Relaxed point defects in Cu2GaAlS4 (I-4)

Each is one defect in a periodic cell, named by the atoms that it adds and removes. Nearby atoms may have rearranged, and its site needn't be the most stable one. Unless it was free, the lattice is the bulk crystal's, which may come from another functional.

One interstitial O atom (Al6Cu12Ga6OS24, charge -2), loosely relaxed in r2SCAN:
49
Lattice="2.6538 -7.9615 -5.2451 2.6538 7.9615 -5.2451 7.9615 -2.6538 5.2451" pbc="T T T"
Cu 5.35 -0.02 -10.378
Al 7.94 0.002 -7.856
Cu 5.231 -2.707 -7.79
S 3.823 -4.103 -6.656
S 6.611 -1.298 -6.555
S 3.978 1.309 -6.6
Ga 5.24 -5.296 -5.344
Cu 7.96 -2.661 -5.254
Cu 7.931 2.597 -5.287
Cu 2.734 2.695 -5.268
Ga 5.254 -0.008 -5.233
Ga 10.621 0.008 -5.181
Ga 5.286 5.33 -5.217
S 6.554 -3.979 -3.987
S 3.939 -1.391 -3.982
S 4.022 -6.611 -3.89
S 11.914 -3.94 -3.855
S 9.276 -1.327 -3.901
S 6.557 1.356 -3.941
S 3.993 3.998 -3.887
Al 5.284 -2.655 -2.686
Cu 2.667 -5.283 -2.615
Cu 7.911 -5.153 -2.556
Al 10.542 -2.665 -2.57
Cu 2.766 -0.045 -2.555
Cu 7.968 0.084 -2.642
Al 10.6 2.644 -2.601
Al 5.297 2.674 -2.591
S 6.589 -1.331 -1.512
S 6.651 4.019 -1.372
S 6.638 -6.679 -1.325
S 3.985 -3.929 -1.316
S 1.302 -1.338 -1.306
S 4.053 1.343 -1.263
S 9.29 1.368 -1.271
S 9.189 -3.829 -1.223
S 9.318 -9.27 -1.107
Cu 10.544 -5.32 -0.114
Ga 7.942 2.734 0.025
Cu 5.42 -0.033 0.074
Ga 7.803 -2.389 0.242
S 6.639 -4.147 1.312
S 3.881 -1.295 1.332
O 6.746 -1.267 1.331
S 9.277 -6.603 1.363
S 9.549 -1.309 1.362
S 6.624 1.553 1.375
Al 7.752 -0.246 2.362
Cu 5.427 -2.573 2.61

One interstitial O atom (Al6Cu12Ga6OS24, charge -1, atomic moments summing to 0.9 μB), loosely relaxed in r2SCAN:
49
Lattice="2.6538 -7.9615 -5.2451 2.6538 7.9615 -5.2451 7.9615 -2.6538 5.2451" pbc="T T T"
Cu 5.315 -2.522 -7.806
Al 7.961 -0.022 -7.823
S 4.022 1.301 -6.766
S 4.046 -4.038 -6.586
S 6.61 -1.202 -6.483
Cu 7.978 -2.685 -5.367
Cu 2.693 -2.716 -5.301
Ga 5.365 -5.311 -5.196
Ga 10.624 -0.024 -5.246
Cu 2.952 2.629 -5.155
Ga 5.216 0.231 -5.039
S 11.935 -3.988 -3.994
S 4.06 -1.49 -3.952
S 9.309 -1.393 -3.98
S 4.038 -6.657 -3.919
S 6.69 -3.967 -3.912
S 6.894 1.323 -3.875
O 4.051 1.414 -3.924
S 4.064 4.223 -3.888
Al 5.148 2.417 -2.866
Cu 2.742 -5.245 -2.663
Al 10.642 -2.676 -2.699
Cu 2.921 0.122 -2.712
Cu 8.029 -5.287 -2.618
Al 5.378 -2.685 -2.616
Cu 7.949 5.229 -2.551
Cu 8.135 -0.037 -2.549
S 6.691 -6.661 -1.355
S 1.438 -1.275 -1.408
S 6.556 3.822 -1.417
S 9.32 -9.287 -1.313
S 4.055 -3.956 -1.294
S 9.358 -3.947 -1.321
S 6.673 -1.353 -1.319
S 9.464 1.317 -1.254
S 4.093 1.324 -1.11
Ga 7.962 2.638 -0.08
Cu 5.418 -5.305 -0.024
Ga 7.973 -2.678 0.009
Ga 2.743 -2.56 -0.016
Cu 0.074 -0.032 -0.03
Cu 5.428 -0.05 0.11
S 9.294 -6.628 1.289
S 9.202 -1.316 1.315
S 6.697 -4.009 1.354
S 4.028 -1.305 1.389
S 6.725 1.338 1.356
Al 8.046 -5.303 2.629
Al 7.977 -0.012 2.641

One interstitial O atom (Al16Cu32Ga16OS64), loosely relaxed in r2SCAN:
129
Lattice="0 -10.6154 -10.4902 -10.6154 0 -10.4902 10.6154 0 -10.4902" pbc="T T T"
Cu 0.008 -7.982 -28.854
S -1.308 -9.348 -27.552
Cu -2.639 -8.001 -26.239
Ga 0 -5.322 -26.209
S 1.622 -9.566 -25.154
S -4.004 -9.275 -24.897
S -1.325 -6.652 -24.901
O 0.522 -9.232 -24.015
Cu -2.653 -10.579 -23.583
Al -5.315 -7.971 -23.593
Cu -2.664 -5.359 -23.579
Al -0.008 -2.675 -23.6
Al -0.203 -7.83 -23.348
S -6.625 -9.288 -22.304
S 3.976 -9.287 -22.346
S -4.041 -6.647 -22.27
S 1.315 -6.591 -22.262
S -1.327 -3.982 -22.303
S -1.483 -9.222 -22.125
Cu -0.028 -10.603 -20.981
Ga -7.961 -7.979 -20.981
Ga 2.638 -7.978 -21.011
Cu -0.055 -5.322 -20.952
Cu 5.313 -5.338 -20.999
Ga -2.662 -2.673 -20.979
Ga 2.659 -2.695 -20.994
Ga -2.795 -7.935 -20.85
S -9.258 -9.328 -19.658
S 1.34 -9.3 -19.664
S 6.66 -9.324 -19.677
S 3.967 -6.665 -19.681
S 1.366 -4.045 -19.676
S -1.348 -1.333 -19.669
S -4.042 -9.333 -19.569
S -6.675 -6.629 -19.642
S -1.393 -6.615 -19.609
S -3.974 -3.994 -19.64
Al 2.65 -10.614 -18.366
Cu -0.011 -7.973 -18.364
Cu 5.313 -7.991 -18.379
Al 2.666 -5.357 -18.374
Al 7.975 -5.34 -18.367
Cu -0.041 -2.747 -18.435
Al -2.648 -0.01 -18.365
Cu -5.356 -7.94 -18.309
Al -2.677 -5.294 -18.316
S 1.382 -1.458 -17.188
S -6.651 -9.376 -17.059
S -1.34 -9.325 -17.056
S 3.969 -9.318 -17.061
S 6.666 -6.658 -17.071
S -9.281 -6.614 -17.061
S 1.335 -6.633 -17.063
S 4.004 -4.066 -17.09
S -6.647 -3.997 -17.056
S -3.985 -6.617 -17.028
S -1.349 -3.999 -17.029
S -3.963 -1.304 -17.05
Ga 0.089 -0.132 -15.889
Cu -7.937 -7.955 -15.781
Cu 2.673 -2.738 -15.789
Cu -2.65 -7.976 -15.738
Cu 2.647 -7.982 -15.747
Ga 5.326 -5.357 -15.742
Ga -5.308 -5.289 -15.72
Ga 0.007 -5.319 -15.734
Cu 7.978 -2.699 -15.739
Cu -2.625 -2.611 -15.706
Ga -5.306 -0.002 -15.732
S 4.107 -1.493 -14.492
S -4.003 -9.3 -14.422
S 1.305 -9.297 -14.414
S -1.302 -6.659 -14.413
S 3.998 -6.669 -14.417
S -6.615 -6.65 -14.42
S -9.308 -3.972 -14.416
S -3.984 -3.956 -14.408
S 1.306 -3.972 -14.413
S 6.646 -4.032 -14.418
S -6.611 -1.347 -14.411
S -1.264 -1.274 -14.412
Cu 2.86 -0.189 -13.172
Al -5.306 -7.976 -13.129
Al 0.005 -7.977 -13.118
Cu -7.957 -5.303 -13.134
Cu -2.64 -5.308 -13.12
Cu 2.652 -5.324 -13.125
Al -5.299 -2.653 -13.11
Al 5.356 -2.732 -13.105
Al 0.015 -2.622 -13.123
Cu -7.967 -0.021 -13.118
Cu 7.964 -0.021 -13.123
S -1.306 -9.292 -11.824
S -3.982 -6.675 -11.831
S 1.319 -6.672 -11.816
S -6.607 -3.982 -11.827
S -1.294 -3.953 -11.83
S 3.976 -3.973 -11.809
S -9.299 -1.376 -11.815
S -3.977 -1.352 -11.816
S 6.623 -1.368 -11.82
S 1.329 -1.299 -11.83
Ga -2.645 -7.984 -10.505
Cu 0.005 -5.313 -10.507
Cu 5.274 -5.294 -10.468
Ga -2.645 -2.671 -10.498
Ga 2.645 -2.632 -10.509
Cu -10.608 -0.021 -10.503
Cu -5.304 -0.018 -10.506
Cu 5.298 -0.006 -10.525
S -1.333 -6.647 -9.183
S -3.942 -4.031 -9.185
S 1.347 -3.988 -9.183
S -6.629 -1.363 -9.195
S -1.352 -1.329 -9.167
S 3.958 -1.31 -9.174
Al 2.644 -5.295 -7.867
Cu -5.288 -2.695 -7.888
Cu -0.002 -2.666 -7.877
Cu 5.306 -2.637 -7.868
Al -7.94 -0.058 -7.91
Al -2.652 -0.023 -7.861
S -1.327 -4.032 -6.577
S -3.943 -1.36 -6.579
S 1.338 -1.314 -6.578
Cu 2.654 -2.652 -5.255
Ga -5.269 -0.05 -5.266
Ga -0.001 -0.021 -5.248
S -1.307 -1.362 -3.925

One interstitial O atom (Al16Cu32Ga16OS64, charge +1, atomic moments summing to 0.9 μB), relaxed in r2SCAN:
129
Lattice="0 -10.6154 -10.4902 -10.6154 0 -10.4902 10.6154 0 -10.4902" pbc="T T T"
Cu 0.008 -7.978 -28.851
S -1.3 -9.348 -27.543
Cu -2.636 -8.004 -26.236
Ga -0.007 -5.316 -26.203
S 1.62 -9.574 -25.146
S -4.006 -9.277 -24.897
S -1.344 -6.635 -24.896
O 0.504 -9.2 -24.057
Cu -2.657 -10.579 -23.585
Al -5.319 -7.971 -23.592
Cu -2.678 -5.34 -23.565
Al -0.01 -2.67 -23.595
Al -0.214 -7.812 -23.347
S -6.628 -9.289 -22.302
S 3.973 -9.281 -22.335
S -4.046 -6.646 -22.265
S 1.316 -6.588 -22.261
S -1.328 -3.976 -22.295
S -1.486 -9.221 -22.132
Cu -0.038 -10.6 -20.993
Ga -7.964 -7.979 -20.98
Ga 2.632 -7.975 -20.995
Cu -0.055 -5.323 -20.952
Cu 5.313 -5.337 -20.996
Ga -2.668 -2.668 -20.973
Ga 2.658 -2.694 -20.994
Cu 0.008 -0.02 -20.989
Ga -2.796 -7.932 -20.847
S -9.261 -9.326 -19.655
S 1.331 -9.304 -19.662
S 6.658 -9.323 -19.672
S 3.969 -6.661 -19.675
S 1.364 -4.045 -19.675
S -1.348 -1.332 -19.666
S -4.046 -9.333 -19.57
S -6.678 -6.629 -19.639
S -1.394 -6.615 -19.607
S -3.981 -3.992 -19.637
Al 2.645 -10.614 -18.362
Cu -0.014 -7.971 -18.36
Cu 5.313 -7.99 -18.374
Al 2.664 -5.355 -18.369
Al 7.973 -5.34 -18.365
Cu -0.043 -2.749 -18.435
Cu 5.325 -2.693 -18.375
Al -2.647 -0.01 -18.361
Cu -5.356 -7.94 -18.309
Al -2.678 -5.292 -18.315
S 1.386 -1.466 -17.191
S -6.647 -9.378 -17.063
S -1.343 -9.322 -17.053
S 3.966 -9.316 -17.06
S 6.667 -6.66 -17.067
S 1.332 -6.633 -17.06
S 4.003 -4.063 -17.086
S -6.652 -3.997 -17.053
S -9.284 -6.623 -17.045
S -3.987 -6.619 -17.028
S -1.35 -3.998 -17.026
S -3.964 -1.304 -17.047
Ga 0.084 -0.155 -15.892
Cu -7.93 -7.97 -15.778
Cu 2.674 -2.736 -15.782
Cu -2.651 -7.972 -15.735
Cu 2.645 -7.981 -15.745
Ga 5.322 -5.358 -15.74
Ga -5.306 -5.288 -15.721
Ga 0.005 -5.32 -15.731
Cu 7.978 -2.697 -15.736
Cu -2.63 -2.614 -15.703
Ga -5.313 -0.003 -15.73
S 4.1 -1.483 -14.491
S -4 -9.3 -14.419
S 1.305 -9.296 -14.413
S -6.616 -6.651 -14.42
S -1.305 -6.657 -14.409
S 3.993 -6.668 -14.414
S -9.31 -3.969 -14.411
S -3.984 -3.958 -14.406
S 1.306 -3.972 -14.41
S 6.638 -4.025 -14.419
S -6.615 -1.349 -14.41
S -1.269 -1.28 -14.407
Cu 2.852 -0.173 -13.17
Al -5.303 -7.975 -13.127
Al 0.004 -7.977 -13.117
Cu -7.957 -5.301 -13.136
Cu -2.643 -5.309 -13.116
Cu 2.649 -5.324 -13.121
Al -5.301 -2.654 -13.109
Al 5.349 -2.729 -13.101
Al 0.012 -2.63 -13.119
Cu -7.968 -0.02 -13.117
Cu 7.965 -0.02 -13.119
S -1.307 -9.293 -11.821
S -3.983 -6.674 -11.826
S 1.316 -6.67 -11.812
S -6.607 -3.985 -11.825
S -1.298 -3.956 -11.825
S 3.97 -3.972 -11.806
S -9.298 -1.372 -11.813
S -3.978 -1.352 -11.816
S 6.619 -1.365 -11.817
S 1.324 -1.3 -11.827
Ga -2.645 -7.984 -10.503
Cu 0.003 -5.314 -10.503
Cu 5.269 -5.293 -10.464
Ga -2.65 -2.672 -10.496
Ga 2.642 -2.635 -10.502
Cu -5.304 -0.018 -10.508
Cu 5.295 -0.007 -10.518
S -1.332 -6.647 -9.179
S -3.945 -4.03 -9.182
S 1.343 -3.991 -9.176
S -6.626 -1.364 -9.197
S -1.354 -1.326 -9.169
S 3.955 -1.311 -9.17
Al 2.641 -5.301 -7.86
Cu -0.006 -2.662 -7.878
Cu 5.302 -2.637 -7.862
Al -7.94 -0.06 -7.916
Al -2.655 -0.021 -7.858
S -1.328 -4.027 -6.577
S -3.944 -1.362 -6.578
S 1.333 -1.314 -6.575
Cu 2.65 -2.651 -5.254
Ga -5.263 -0.049 -5.266
Ga -0.005 -0.018 -5.244
S -1.31 -1.361 -3.923
